Relaxed point defects in C2HN7O6 (P21/c)

Each is one defect in a periodic cell, named by the atoms that it adds and removes. Nearby atoms may have rearranged, and its site needn't be the most stable one. Unless it was free, the lattice is the bulk crystal's, which may come from another functional.

F in place of one O atom (C24FH12N84O71, charge -1), loosely relaxed in HSE06:
192
Lattice="6.7541 0 5.8347 10.7265 0 -5.8653 0 21.3639 0" pbc="T T T"
C 10.539 2.775 -4.935
C 8.886 14.366 -4.778
N 10.01 15.098 -4.802
O 10.761 19.49 -4.77
O 11.755 0.853 -4.652
N 11.764 2.07 -4.719
O 8.662 0.362 -4.464
N 9.739 12.031 -4.542
C 10.275 3.925 -4.136
N 9.136 4.659 -4.14
O 8.343 8.788 -4.045
C 8.738 13.093 -4.045
O 12.279 13.193 -3.778
N 9.217 0.984 -3.682
O 10.042 11.183 -3.739
H 11.402 15.424 -3.699
O 12.426 7.447 -3.616
N 13.368 8.162 -3.354
N 7.591 8.171 -3.329
N 11.12 4.398 -3.22
N 9.281 5.597 -3.239
N 6.068 16.036 -3.05
N 11.903 16.066 -3.054
F 8.208 1.869 -2.888
O 13.448 19.886 -2.797
N 10.45 5.405 -2.719
O 7.612 19.822 -2.746
N 7.295 15.888 -2.634
N 13.13 15.908 -2.64
N 5.469 17.104 -2.6
N 11.32 17.146 -2.611
N 8.984 13.232 -2.542
H 5.241 5.844 -2.239
O 12.354 10.217 -2.154
O 4.12 13.917 -2.246
O 9.944 13.916 -2.25
O 4.318 8.198 -2.105
O 6.518 10.201 -2.117
H 10.883 5.998 -2
O 10.122 8.205 -1.975
C 13.663 8.303 -1.86
N 7.541 16.909 -1.865
N 13.391 16.933 -1.881
C 6.414 17.638 -1.85
C 12.274 17.676 -1.869
O 4.789 20.549 -1.876
O 10.638 20.558 -1.937
C 7.818 8.284 -1.82
O 8.242 12.639 -1.8
O 14.11 12.595 -1.8
N 3.419 8.873 -1.653
N 15.055 8.892 -1.704
N 9.197 8.885 -1.596
N 7.256 19.964 -1.599
N 13.118 20.017 -1.643
N 6.811 9.337 -1.323
N 12.68 9.373 -1.348
N 4.865 19.479 -1.33
N 10.727 19.512 -1.349
O 11.423 1.813 -1.234
O 5.739 1.805 -1.089
N 6.567 6.242 -1.115
C 7.672 7.003 -1.103
C 13.56 7.047 -1.101
O 3.5 9.934 -1.08
O 15.141 9.939 -1.106
O 9.24 9.976 -1.077
C 6.254 18.908 -1.112
C 12.122 18.951 -1.138
N 12.446 6.318 -0.958
O 1.823 20.834 -0.962
O 3.964 18.769 -0.93
O 9.832 18.821 -0.901
O 15.671 18.817 -0.857
H 8.923 16.623 -0.755
H 14.77 16.629 -0.764
O 7.56 20.813 -0.801
O 13.434 20.859 -0.839
O 4.159 3.238 -0.673
O 9.908 3.292 -0.737
H 3.077 16.602 -0.737
O 15.727 3.295 -0.616
N 10.794 2.508 -0.475
N 5.063 2.491 -0.362
N 6.829 5.219 -0.351
N 2.882 6.511 -0.362
N 14.583 6.537 -0.441
N 16.665 2.538 -0.295
N 1.108 5.226 -0.345
N 8.617 6.489 -0.341
N 12.792 5.314 -0.195
O 0.662 9.196 -0.186
O 6.444 9.201 -0.181
O 12.351 9.27 -0.192
N 3.59 15.964 -0.091
N 9.43 15.98 -0.112
N 15.272 15.981 -0.121
N 2.324 5.414 0.079
N 8.044 5.397 0.086
N 14.057 5.467 0.092
O 5.172 12.165 0.148
O 11.006 12.17 0.142
O 16.844 12.163 0.145
N 8.842 14.907 0.344
N 14.684 14.904 0.324
N 4.824 16.117 0.301
N 10.668 16.122 0.273
N 16.504 16.127 0.279
N 3.011 14.885 0.363
N 6.491 18.755 0.388
N 12.364 18.812 0.363
N 0.744 18.853 0.361
O 13.366 2.379 0.631
H 2.831 4.778 0.744
H 8.559 4.756 0.732
O 1.689 18.148 0.66
O 7.461 18.08 0.674
O 13.319 18.12 0.658
O 9.804 0.437 0.794
H 14.727 4.869 0.76
O 4.074 0.432 0.88
O 7.62 2.52 0.858
C 11.099 2.364 1.02
O 14.024 11.449 1.039
O 2.353 11.459 1.044
N 10.931 15.094 1.029
C 5.335 2.379 1.137
O 8.191 11.448 1.056
C 3.975 14.354 1.09
C 9.804 14.367 1.067
N 5.095 15.092 1.057
O 5.737 19.328 1.131
O 11.627 19.412 1.104
N 12.483 1.751 1.159
N 6.736 1.813 1.296
O 2.058 2.751 1.28
N 4.831 12.02 1.297
N 10.661 12.033 1.291
N 10.112 1.319 1.562
N 2.444 12.509 1.628
N 8.271 12.516 1.606
N 14.103 12.517 1.589
N 4.368 1.3 1.672
O 3.334 8.793 1.747
O 6.844 0.734 1.824
O 12.546 0.706 1.769
C 11.01 3.635 1.765
N 9.927 4.428 1.794
N 4.173 4.488 1.818
O 9.235 8.792 1.752
C 3.837 13.078 1.819
C 9.662 13.093 1.798
C 5.226 3.66 1.862
O 7.37 13.209 2.032
O 13.201 13.212 2.011
O 5.141 11.162 2.087
O 10.97 11.182 2.089
H 12.329 15.396 2.131
O 7.564 7.477 2.21
O 13.39 7.498 2.189
H 6.478 15.39 2.176
N 11.993 4.115 2.502
N 8.517 8.167 2.496
N 6.181 4.122 2.647
N 10.241 5.436 2.555
N 4.471 5.492 2.588
O 9.776 1.472 2.712
O 4.052 1.423 2.825
N 6.979 16.026 2.827
N 11.465 5.22 2.955
O 8.503 19.787 2.957
N 5.661 5.244 3.062
N 8.204 15.863 3.243
N 4.105 13.206 3.318
N 9.918 13.227 3.299
N 6.402 17.112 3.264
O 5.06 13.9 3.603
H 6.181 5.858 3.721
O 5.224 8.24 3.673
O 7.496 10.214 3.722
O 5.71 20.501 3.859
C 8.788 8.288 3.997
O 9.187 12.622 4.042
N 8.47 16.892 3.996
C 7.357 17.642 4.003
N 8.215 19.972 4.118
N 7.787 9.342 4.51
N 5.823 19.49 4.498
N 7.575 6.245 4.732
C 8.672 7.014 4.725
C 7.222 18.94 4.697
O 6.335 1.622 4.832

B in place of one C atom (BC23H12N84O72, charge -1), loosely relaxed in r2SCAN+rVV10:
192
Lattice="6.7541 0 5.8347 10.7265 0 -5.8653 0 21.3639 0" pbc="T T T"
B 10.23 2.35 -4.832
C 8.891 14.372 -4.77
N 10.034 15.088 -4.802
N 11.697 1.793 -4.663
O 10.782 19.443 -4.664
N 9.741 12.012 -4.535
N 9.238 1.239 -4.297
O 11.888 0.715 -4.097
O 8.296 8.794 -4.097
C 10.07 3.704 -4.036
N 8.953 4.478 -4.021
C 8.737 13.107 -4.031
O 12.258 13.215 -3.768
O 10.029 11.149 -3.728
H 11.425 15.413 -3.687
O 12.396 7.452 -3.637
N 13.369 8.139 -3.367
N 7.56 8.168 -3.357
N 11.013 4.253 -3.265
N 9.192 5.517 -3.245
O 8.827 1.345 -3.135
N 6.086 16.05 -3.033
N 11.923 16.06 -3.041
N 10.422 5.346 -2.817
O 7.698 19.856 -2.758
O 13.529 19.876 -2.788
N 7.332 15.903 -2.628
N 13.17 15.916 -2.638
N 5.486 17.129 -2.579
N 11.325 17.142 -2.591
N 9.005 13.244 -2.513
H 5.171 5.935 -2.21
H 10.905 5.98 -2.166
O 12.373 10.239 -2.164
O 4.142 13.946 -2.214
O 9.966 13.945 -2.226
O 10.132 8.203 -2.063
O 6.515 10.236 -2.137
O 4.311 8.124 -2.039
N 7.584 16.94 -1.862
N 13.424 16.958 -1.879
C 12.288 17.689 -1.855
O 4.815 20.586 -1.871
O 10.622 20.601 -1.85
C 7.82 8.285 -1.832
C 13.656 8.276 -1.848
O 8.281 12.617 -1.762
O 14.117 12.612 -1.766
C 6.448 17.67 -1.837
N 15.057 8.865 -1.68
N 3.403 8.823 -1.609
N 9.214 8.884 -1.631
N 7.324 20.022 -1.614
N 13.142 20.055 -1.649
N 6.812 9.371 -1.33
N 12.66 9.377 -1.349
N 4.9 19.521 -1.294
N 10.728 19.528 -1.295
O 5.733 1.847 -1.171
O 11.581 1.886 -1.203
N 6.545 6.276 -1.097
C 7.673 7.016 -1.102
C 13.52 7.019 -1.096
O 3.492 9.908 -1.061
O 15.147 9.935 -1.103
O 9.282 9.967 -1.076
C 6.3 18.936 -1.1
C 12.139 18.958 -1.122
N 12.381 6.305 -1.017
O 13.387 20.953 -0.871
O 15.731 3.278 -0.837
H 8.947 16.646 -0.757
H 14.782 16.657 -0.766
O 3.994 18.829 -0.843
O 9.837 18.816 -0.839
O 15.654 18.852 -0.803
O 1.777 20.927 -0.819
O 7.599 20.897 -0.818
O 4.159 3.312 -0.732
O 9.929 3.251 -0.724
H 3.103 16.653 -0.738
N 16.682 2.531 -0.542
N 5.059 2.542 -0.428
N 10.88 2.53 -0.45
N 8.635 6.474 -0.362
N 14.512 6.478 -0.395
N 0.902 5.224 -0.32
N 6.804 5.23 -0.344
N 12.671 5.27 -0.256
N 2.776 6.407 -0.34
O 0.64 9.232 -0.158
O 6.458 9.249 -0.172
O 12.306 9.27 -0.191
N 3.613 16.001 -0.093
N 9.453 15.996 -0.108
N 15.285 16.004 -0.118
N 2.145 5.335 0.098
N 8.045 5.381 0.073
N 13.937 5.402 0.097
O 16.848 12.139 0.142
O 5.193 12.14 0.163
O 11.013 12.137 0.155
N 14.681 14.927 0.337
N 4.863 16.139 0.302
N 10.706 16.125 0.279
N 16.536 16.133 0.276
N 3.018 14.919 0.362
N 8.848 14.923 0.354
N 0.763 18.824 0.434
N 6.567 18.794 0.41
N 12.416 18.821 0.388
H 2.617 4.661 0.746
H 8.553 4.731 0.722
O 1.727 18.111 0.701
O 7.522 18.078 0.696
O 13.353 18.085 0.678
O 15.696 0.3 0.785
O 4.108 0.395 0.795
O 9.875 0.433 0.79
O 1.889 2.505 0.756
O 7.634 2.547 0.832
O 13.464 2.496 0.796
H 14.511 4.768 0.777
N 10.958 15.084 1.04
C 5.324 2.405 1.085
C 11.16 2.393 1.071
O 2.346 11.453 1.071
O 8.164 11.455 1.079
O 14.001 11.453 1.051
C 3.986 14.37 1.09
C 9.814 14.37 1.081
N 5.122 15.096 1.059
O 11.719 19.474 1.142
N 12.566 1.802 1.244
O 5.857 19.429 1.165
N 6.735 1.829 1.255
N 4.841 12.012 1.321
N 10.663 12.01 1.313
N 4.337 1.287 1.592
N 10.159 1.313 1.585
N 2.434 12.523 1.642
N 8.257 12.529 1.641
N 14.089 12.527 1.616
O 3.366 8.755 1.735
O 6.839 0.732 1.77
O 12.645 0.717 1.793
C 5.171 3.67 1.823
C 11.025 3.664 1.805
N 9.904 4.418 1.817
O 9.233 8.775 1.768
C 3.837 13.105 1.829
C 9.662 13.107 1.821
N 4.024 4.383 1.87
O 5.13 11.147 2.127
O 10.953 11.146 2.12
O 7.357 13.228 2.09
O 13.184 13.221 2.064
H 12.343 15.406 2.149
O 7.537 7.448 2.196
O 13.343 7.487 2.182
H 6.502 15.428 2.183
N 6.149 4.24 2.521
N 11.996 4.195 2.543
N 8.5 8.136 2.502
N 4.283 5.431 2.616
N 10.176 5.461 2.569
O 3.963 1.421 2.738
O 9.802 1.45 2.741
N 7.001 16.072 2.832
N 5.545 5.312 2.981
N 11.418 5.293 2.978
O 8.564 19.904 3.064
N 8.248 15.926 3.23
N 4.109 13.242 3.346
N 9.936 13.241 3.337
N 6.406 17.154 3.287
H 6.04 5.953 3.633
O 5.071 13.945 3.63
O 5.235 8.188 3.716
O 7.485 10.22 3.715
C 8.757 8.246 4.027
N 8.507 16.966 3.991
C 7.373 17.698 4.021
O 5.718 20.584 3.967
O 9.222 12.607 4.091
N 8.229 20.055 4.227
O 6.617 1.914 4.483
N 7.76 9.35 4.523
N 5.819 19.54 4.574
N 7.433 6.276 4.761
C 8.585 6.978 4.754
C 7.228 18.969 4.758

B in place of one C atom (BC23H12N84O72, charge +1), loosely relaxed in r2SCAN+rVV10:
192
Lattice="6.7541 0 5.8347 10.7265 0 -5.8653 0 21.3639 0" pbc="T T T"
N 9.461 5.313 -4.892
C 10.901 3.026 -4.758
C 8.879 14.334 -4.798
N 10.011 15.068 -4.822
O 10.566 19.223 -4.824
B 10.85 4.654 -4.696
N 9.698 11.962 -4.58
O 11.584 0.317 -4.437
O 8.002 8.797 -4.186
N 8.832 5.895 -4.131
C 8.723 13.071 -4.056
O 12.231 13.151 -3.853
O 10.117 2.311 -3.848
O 9.959 11.072 -3.789
H 11.359 15.384 -3.722
O 12.435 7.527 -3.649
N 8.787 2.954 -3.432
N 7.34 8.141 -3.402
N 11.193 5.104 -3.261
N 13.417 8.178 -3.312
N 6.081 16.034 -3.06
N 11.877 16.023 -3.07
O 7.657 19.937 -2.778
O 13.398 19.951 -2.818
O 8.237 2.238 -2.7
N 7.335 15.884 -2.681
N 13.129 15.87 -2.686
N 10.335 5.681 -2.643
N 5.497 17.119 -2.599
N 11.293 17.108 -2.607
N 9.012 13.19 -2.543
O 9.964 8.297 -2.336
O 9.973 13.894 -2.262
O 4.225 8.087 -2.159
O 12.293 10.257 -2.224
O 4.12 13.868 -2.231
H 5.109 5.857 -2.146
O 6.392 10.253 -2.083
C 7.668 8.279 -1.901
N 7.61 16.924 -1.927
N 13.402 16.907 -1.927
C 12.273 17.643 -1.884
C 6.478 17.658 -1.881
O 10.637 20.548 -1.928
C 13.564 8.33 -1.774
O 8.308 12.544 -1.789
O 14.068 12.578 -1.808
O 4.831 20.584 -1.81
H 10.592 6.07 -1.705
N 3.337 8.775 -1.67
N 9.071 8.895 -1.748
N 7.319 20.023 -1.612
N 13.117 20.006 -1.633
N 14.986 8.849 -1.522
N 12.581 9.457 -1.353
N 6.664 9.341 -1.328
N 4.929 19.492 -1.277
N 10.727 19.491 -1.327
O 11.565 1.769 -1.189
C 7.587 6.999 -1.165
O 15.608 18.756 -1.155
O 5.885 1.879 -1.108
N 6.471 6.243 -1.058
C 13.279 7.06 -1.07
O 3.433 9.851 -1.115
O 9.163 9.888 -1.055
O 15.1 9.977 -1.095
C 6.337 18.911 -1.12
C 12.132 18.906 -1.138
C 1.832 6.938 -0.966
O 1.811 20.721 -0.863
O 10.02 3.269 -0.765
N 14.202 6.142 -0.805
H 3.127 16.563 -0.819
H 8.97 16.574 -0.817
H 14.766 16.578 -0.838
O 4.033 18.783 -0.841
O 9.827 18.82 -0.846
O 13.466 20.828 -0.803
O 7.606 20.879 -0.791
N 12.04 6.677 -0.677
O 15.94 3.003 -0.63
N 10.903 2.478 -0.453
O 4.157 3.122 -0.545
N 8.602 6.487 -0.471
N 2.893 6.344 -0.381
N 5.179 2.477 -0.327
N 6.792 5.227 -0.289
N 13.475 5.202 -0.244
N 12.187 5.486 -0.155
O 6.302 9.137 -0.184
O 12.242 9.421 -0.185
N 3.623 15.921 -0.162
N 9.464 15.932 -0.155
N 15.267 15.943 -0.174
O 0.65 9.231 -0.108
N 8.058 5.401 0.036
H 13.844 4.305 0.082
O 5.178 12.06 0.139
O 11.027 12.115 0.116
O 16.817 12.101 0.103
N 1.068 5.377 0.177
N 4.882 16.033 0.212
N 16.51 16.098 0.237
N 2.385 5.372 0.323
N 3.004 14.86 0.311
N 8.862 14.85 0.29
N 14.672 14.864 0.287
N 10.7 16.087 0.275
N 0.651 18.681 0.312
N 6.621 18.743 0.396
N 12.412 18.768 0.381
O 1.649 18.052 0.628
O 13.459 2.48 0.655
H 8.607 4.771 0.676
O 7.565 18.014 0.662
O 13.372 18.062 0.655
O 9.924 0.35 0.804
O 7.813 2.557 0.854
O 4.374 0.336 1.014
O 13.952 11.438 1.043
C 3.969 14.298 1.032
N 5.124 14.993 0.977
N 10.945 15.054 1.049
C 11.17 2.349 1.06
O 2.339 11.359 1.06
O 8.178 11.356 1.078
C 9.813 14.318 1.052
O 11.707 19.408 1.138
N 12.593 1.807 1.212
C 5.53 2.375 1.176
O 1.467 2.685 1.215
H 3.428 4.535 1.151
O 5.922 19.378 1.166
N 6.95 1.824 1.327
N 4.824 11.953 1.298
N 10.66 11.963 1.266
N 1.778 0.976 1.462
N 10.212 1.224 1.597
N 2.416 12.451 1.594
N 8.257 12.455 1.597
N 14.062 12.509 1.61
N 4.557 1.292 1.744
O 12.746 0.782 1.843
C 11.005 3.606 1.81
N 9.883 4.358 1.813
N 4.311 4.479 1.786
O 9.007 8.619 1.759
O 3.514 8.715 1.839
C 3.812 13.041 1.783
C 9.658 13.047 1.783
O 7.082 0.75 1.872
C 5.381 3.661 1.885
O 7.346 13.158 2.011
O 5.123 11.105 2.121
O 10.933 11.076 2.056
O 13.173 13.208 2.075
H 6.509 15.261 2.077
H 12.312 15.387 2.136
O 13.176 7.373 2.174
O 7.442 7.193 2.339
N 11.958 4.123 2.58
N 10.138 5.382 2.595
N 4.49 5.523 2.558
N 8.37 7.969 2.562
N 6.245 4.177 2.748
N 7.002 15.913 2.73
O 9.892 1.357 2.764
O 4.106 1.531 2.85
N 11.367 5.211 3.032
O 8.634 19.762 2.996
N 5.638 5.294 3.118
N 8.244 15.783 3.152
N 6.391 16.997 3.155
N 4.073 13.191 3.302
N 9.921 13.163 3.302
O 5.041 13.884 3.582
O 7.352 10.091 3.7
H 6.047 5.949 3.808
N 8.484 16.838 3.898
C 7.342 17.558 3.893
O 9.202 12.515 4.042
O 5.795 20.616 3.988
O 5.153 8.056 4.056
C 8.684 8.169 4.052
N 8.254 19.879 4.145
N 5.825 19.469 4.402
N 7.687 9.287 4.547
C 7.196 18.831 4.613
O 7.104 2.024 4.705
N 7.432 6.354 5.195
N 6.364 2.622 5.47

B in place of one C atom (BC23H12N84O72, atomic moments summing to 0.8 μB), loosely relaxed in r2SCAN+rVV10:
192
Lattice="6.7541 0 5.8347 10.7265 0 -5.8653 0 21.3639 0" pbc="T T T"
B 10.226 2.387 -4.77
C 8.899 14.361 -4.769
N 10.039 15.084 -4.798
O 10.776 19.449 -4.692
N 11.653 1.791 -4.618
N 9.746 12.001 -4.537
N 9.198 1.143 -4.271
O 8.265 8.802 -4.09
O 11.824 0.726 -4.024
C 10.043 3.715 -3.984
N 8.931 4.491 -3.974
C 8.746 13.096 -4.03
O 12.268 13.217 -3.772
O 12.389 7.437 -3.65
O 10.033 11.134 -3.732
H 11.409 15.404 -3.689
N 13.351 8.144 -3.38
N 7.54 8.171 -3.344
N 11.006 4.265 -3.237
N 9.197 5.537 -3.223
O 8.849 1.283 -3.103
N 6.083 16.058 -3.032
N 11.912 16.053 -3.041
N 10.434 5.367 -2.803
O 7.659 19.936 -2.797
O 13.505 19.899 -2.787
N 7.332 15.914 -2.634
N 13.161 15.91 -2.642
N 5.489 17.145 -2.589
N 11.314 17.136 -2.592
N 9.014 13.233 -2.513
H 5.182 5.945 -2.197
H 10.944 6.01 -2.163
O 12.362 10.258 -2.167
O 4.149 13.942 -2.215
O 9.972 13.94 -2.227
O 10.118 8.197 -2.069
O 6.502 10.244 -2.115
O 4.292 8.128 -2.049
C 13.638 8.289 -1.869
N 7.592 16.961 -1.884
N 13.416 16.954 -1.885
C 6.458 17.693 -1.862
C 12.28 17.683 -1.859
O 4.808 20.612 -1.876
O 10.637 20.599 -1.883
C 7.808 8.295 -1.825
O 8.296 12.602 -1.76
O 14.134 12.594 -1.768
N 15.047 8.861 -1.696
N 3.388 8.835 -1.623
N 9.207 8.888 -1.633
N 13.134 20.043 -1.638
N 7.305 20.061 -1.636
N 12.649 9.392 -1.359
N 6.799 9.377 -1.312
N 4.902 19.539 -1.311
N 10.726 19.528 -1.311
O 5.792 1.882 -1.173
O 11.625 1.892 -1.202
N 6.534 6.282 -1.084
N 12.355 6.31 -1.055
C 7.663 7.022 -1.096
C 13.491 7.034 -1.114
O 3.476 9.921 -1.082
O 15.149 9.928 -1.118
O 9.283 9.971 -1.084
C 6.309 18.962 -1.129
C 12.13 18.95 -1.125
O 4.004 18.841 -0.857
O 9.822 18.837 -0.857
O 15.686 3.275 -0.81
H 3.13 16.629 -0.758
H 8.962 16.632 -0.765
H 14.789 16.634 -0.773
O 15.656 18.837 -0.83
O 1.749 20.923 -0.82
O 7.587 20.932 -0.834
O 13.404 20.924 -0.841
O 9.937 3.212 -0.728
O 4.147 3.261 -0.721
N 16.59 2.499 -0.508
N 5.087 2.538 -0.427
N 10.91 2.525 -0.449
N 8.629 6.482 -0.358
N 14.464 6.502 -0.38
N 0.921 5.224 -0.313
N 6.799 5.239 -0.33
N 12.62 5.286 -0.273
N 2.777 6.432 -0.347
O 0.618 9.227 -0.161
O 6.45 9.244 -0.154
O 12.301 9.273 -0.199
N 3.633 15.985 -0.106
N 9.46 15.986 -0.113
N 15.29 15.988 -0.123
N 2.167 5.354 0.097
N 8.041 5.39 0.082
N 13.874 5.432 0.109
O 16.852 12.128 0.14
O 5.2 12.129 0.162
O 11.022 12.131 0.151
N 8.859 14.908 0.344
N 14.689 14.91 0.332
N 4.882 16.124 0.292
N 10.709 16.126 0.285
N 16.539 16.125 0.276
N 3.035 14.907 0.352
N 0.759 18.814 0.416
N 6.58 18.83 0.394
N 12.4 18.822 0.393
H 2.657 4.699 0.742
H 8.548 4.742 0.727
O 1.718 18.107 0.697
O 7.534 18.121 0.682
O 13.352 18.11 0.683
O 15.685 0.251 0.781
O 4.093 0.426 0.798
O 9.903 0.442 0.786
O 1.847 2.465 0.762
O 7.662 2.542 0.824
O 13.501 2.512 0.789
H 14.406 4.811 0.791
N 10.964 15.087 1.048
C 5.356 2.406 1.093
C 11.195 2.405 1.069
O 2.349 11.449 1.075
O 8.173 11.442 1.083
O 14.004 11.441 1.062
C 4.001 14.362 1.087
C 9.824 14.363 1.079
N 5.139 15.086 1.056
O 5.86 19.465 1.142
O 11.689 19.468 1.141
N 6.765 1.837 1.27
N 12.599 1.826 1.25
N 4.846 11.999 1.318
N 10.671 12.002 1.309
N 4.366 1.299 1.6
N 10.191 1.314 1.587
N 2.442 12.521 1.642
N 8.266 12.52 1.639
N 14.095 12.519 1.62
O 3.334 8.771 1.719
O 6.866 0.757 1.823
O 12.692 0.754 1.824
C 5.199 3.672 1.828
C 11.051 3.674 1.804
N 9.923 4.414 1.826
O 9.201 8.773 1.756
C 3.849 13.097 1.827
C 9.672 13.098 1.819
N 4.062 4.399 1.852
O 5.128 11.129 2.122
O 10.959 11.134 2.113
O 7.366 13.22 2.086
O 13.193 13.218 2.064
O 7.525 7.428 2.2
O 13.329 7.478 2.199
H 6.502 15.408 2.164
H 12.331 15.407 2.157
N 12.018 4.21 2.542
N 8.48 8.133 2.498
N 6.164 4.224 2.561
N 4.315 5.446 2.604
N 10.184 5.455 2.584
O 9.834 1.451 2.741
O 4.009 1.427 2.756
N 7.009 16.054 2.812
N 5.564 5.307 3.005
N 11.429 5.298 2.988
O 8.587 19.908 3.062
N 8.257 15.907 3.209
N 4.12 13.231 3.344
N 9.947 13.231 3.335
N 6.416 17.138 3.265
O 5.076 13.941 3.628
H 6.065 5.958 3.653
O 5.215 8.169 3.7
O 7.464 10.23 3.717
O 5.727 20.562 3.937
C 8.738 8.259 4.018
N 8.517 16.948 3.967
C 7.384 17.68 3.998
O 9.236 12.593 4.088
N 8.228 20.045 4.217
N 7.738 9.358 4.521
N 5.826 19.514 4.547
O 6.526 1.815 4.581
C 8.576 6.99 4.749
C 7.235 18.946 4.734
N 7.433 6.271 4.765

B in place of one C atom (BC23H12N84O72, charge +3), loosely relaxed in r2SCAN+rVV10:
192
Lattice="6.7541 0 5.8347 10.7265 0 -5.8653 0 21.3639 0" pbc="T T T"
N 9.557 4.497 -5.038
O 10.522 19.208 -4.882
C 8.905 14.325 -4.809
N 10.035 15.063 -4.831
B 11.053 4.479 -4.741
N 8.562 4.861 -4.602
N 9.737 11.966 -4.544
O 11.949 21.282 -4.537
C 11.556 2.984 -4.341
O 8.166 8.758 -4.129
C 8.746 13.069 -4.057
N 12.655 0.458 -3.878
O 10.718 2.185 -3.796
O 12.265 13.15 -3.844
O 10.001 11.093 -3.731
H 11.349 15.397 -3.748
O 12.476 7.417 -3.583
N 7.455 8.123 -3.372
N 10.998 5.219 -3.306
N 13.414 8.17 -3.304
N 6.064 16.008 -3.075
N 11.876 16.029 -3.088
N 8.921 2.274 -2.928
O 7.647 19.893 -2.817
O 13.478 19.88 -2.775
O 8.728 1.198 -2.719
N 7.317 15.869 -2.688
N 13.125 15.858 -2.699
N 5.468 17.091 -2.627
N 11.3 17.112 -2.611
N 10.289 5.475 -2.472
N 9.006 13.213 -2.539
O 12.382 10.433 -2.319
O 4.138 13.854 -2.251
O 9.963 13.918 -2.253
O 4.167 8.097 -2.223
O 6.342 10.25 -2.168
H 5.004 5.969 -2.144
O 9.991 8.245 -2.039
C 7.672 8.311 -1.863
N 7.578 16.917 -1.939
N 13.406 16.879 -1.923
C 6.44 17.641 -1.906
C 12.282 17.623 -1.874
O 4.823 20.612 -1.85
O 10.75 20.59 -1.934
C 13.548 8.444 -1.795
O 8.283 12.58 -1.79
O 14.125 12.56 -1.822
N 3.303 8.779 -1.678
N 9.041 8.952 -1.651
N 7.286 19.988 -1.658
N 13.176 19.95 -1.586
N 15.002 8.86 -1.507
N 6.607 9.385 -1.364
N 12.612 9.65 -1.43
N 4.895 19.499 -1.351
O 6.01 1.985 -1.273
N 10.781 19.515 -1.336
O 15.606 18.712 -1.195
C 6.291 18.904 -1.169
O 11.892 1.868 -1.056
O 14.952 3.266 -1.14
N 6.475 6.261 -1.07
C 7.576 7.044 -1.107
O 3.425 9.835 -1.099
O 9.102 10.03 -1.12
O 15.183 9.984 -1.109
C 12.159 18.878 -1.118
C 1.804 6.934 -0.96
C 13.137 7.251 -1.022
O 3.984 18.793 -0.953
H 14.795 16.551 -0.864
O 9.843 18.888 -0.888
O 10.147 3.174 -0.76
H 11.007 7.55 -0.816
H 3.135 16.543 -0.844
H 8.936 16.577 -0.818
O 13.522 20.787 -0.775
O 7.581 20.861 -0.848
N 16.072 3.066 -0.713
O 4.256 3.182 -0.696
N 13.897 6.231 -0.666
N 11.869 7.007 -0.608
N 5.277 2.542 -0.481
N 11.094 2.485 -0.374
N 2.899 6.369 -0.395
N 8.565 6.547 -0.363
N 6.778 5.24 -0.302
O 12.249 9.628 -0.264
O 6.229 9.203 -0.224
N 3.638 15.911 -0.185
N 9.432 15.944 -0.152
N 15.296 15.924 -0.196
N 13.04 5.426 -0.057
N 11.813 5.851 0
O 0.632 9.174 -0.011
N 1.127 5.295 0.131
N 8.022 5.441 0.097
O 5.219 12.053 0.132
O 16.864 12.077 0.139
O 11.008 12.154 0.082
N 4.9 16.036 0.183
N 16.536 16.088 0.22
N 2.448 5.355 0.27
N 3.029 14.848 0.293
N 14.7 14.848 0.268
N 8.838 14.858 0.293
N 10.672 16.101 0.27
N 0.645 18.702 0.264
H 13.343 4.546 0.395
N 12.42 18.743 0.41
N 6.558 18.779 0.359
O 1.677 18.146 0.598
O 7.516 18.083 0.648
O 9.992 0.393 0.748
O 4.074 0.582 0.743
O 7.874 2.498 0.73
H 8.542 4.794 0.735
O 13.381 18.045 0.686
N 5.149 14.998 0.948
C 5.586 2.38 1.025
O 2.356 11.386 1.003
C 4.001 14.293 1.011
C 9.796 14.326 1.046
N 10.926 15.065 1.037
O 13.542 2.665 1.073
H 3.496 4.51 1.088
O 8.173 11.346 1.086
O 14.017 11.388 1.061
O 5.832 19.417 1.104
N 6.988 1.786 1.192
C 11.238 2.374 1.15
N 10.647 11.98 1.231
O 11.699 19.382 1.156
O 2.021 2.667 1.327
N 4.844 11.943 1.283
N 12.655 1.868 1.405
N 10.253 1.216 1.601
N 4.573 1.334 1.569
N 8.253 12.45 1.599
N 2.442 12.462 1.573
N 14.097 12.485 1.59
O 7.081 0.712 1.744
N 4.372 4.461 1.719
C 5.45 3.653 1.772
O 3.453 8.73 1.813
O 8.903 8.683 1.794
C 3.844 13.04 1.765
C 9.653 13.05 1.77
O 12.795 0.767 1.888
C 10.997 3.638 1.874
N 9.823 4.308 1.896
O 10.92 11.07 1.998
O 7.341 13.144 2.022
O 13.186 13.181 2.008
H 6.523 15.25 2.031
O 5.116 11.078 2.102
H 12.3 15.36 2.115
O 13.297 7.352 2.162
O 7.347 7.251 2.38
N 4.556 5.488 2.513
N 6.333 4.155 2.624
N 11.935 4.245 2.601
N 8.285 8.019 2.599
N 10.028 5.364 2.651
N 7.015 15.897 2.694
O 9.9 1.295 2.759
O 4.406 1.383 2.77
O 8.584 19.753 2.914
N 5.72 5.256 3.039
N 11.283 5.293 3.05
N 8.245 15.755 3.147
N 6.405 16.986 3.103
N 4.112 13.191 3.284
N 9.936 13.152 3.29
O 5.065 13.903 3.564
H 6.153 5.915 3.711
O 7.315 10.131 3.835
N 8.48 16.81 3.895
C 7.346 17.537 3.862
O 5.765 20.584 3.943
O 9.227 12.493 4.029
O 5.096 7.974 4.123
C 8.637 8.185 4.079
N 8.219 19.878 4.064
N 5.811 19.433 4.353
N 7.651 9.294 4.643
C 7.189 18.817 4.563
O 6.169 2.224 4.889
O 8.534 20.758 4.859
N 7.433 6.292 5.194
